Relaxed crystal structures

NaNi12B6 (R-3m), relaxed in r2SCAN:
{"group": "R-3m", "cell": {"a": 9.449, "c": 7.274}, "sites": [["Na", "3a", 0, 0, 0], ["Ni", "18g", 0.369, 0, 0.5], ["Ni", "18h", 0.0896, 0.9104, 0.3658], ["B", "18h", 0.1434, 0.8566, 0.6193]]}

LiNi12B6 (R-3m), relaxed in r2SCAN:
{"group": "R-3m", "cell": {"a": 9.418, "c": 7.229}, "sites": [["Li", "3a", 0, 0, 0], ["Ni", "18g", 0.3696, 0, 0.5], ["Ni", "18h", 0.0887, 0.9113, 0.3629], ["B", "18h", 0.1444, 0.8556, 0.6164]]}

Re6Ni7B6 (R-3m), relaxed in r2SCAN:
{"group": "R-3m", "cell": {"a": 9.753, "c": 15.499}, "sites": [["Re", "36i", 0.0063, 0.2788, 0.0897], ["Ni", "3a", 0, 0, 0], ["Ni", "3b", 0, 0, 0.5], ["Ni", "18h", 0.0775, 0.9225, 0.7892], ["Ni", "18h", 0.095, 0.905, 0.347], ["B", "18h", 0.1344, 0.8656, 0.6687], ["B", "18h", 0.1505, 0.8495, 0.2132]]}

LiRe6Ni6B6 (R-3m), no spin, relaxed in r2SCAN:
{"group": "R-3m", "cell": {"a": 9.746, "c": 8.133}, "sites": [["Li", "3a", 0, 0, 0], ["Re", "18g", 0.3674, 0, 0.5], ["Ni", "18h", 0.0881, 0.9119, 0.3684], ["B", "18h", 0.1468, 0.8532, 0.6199]]}
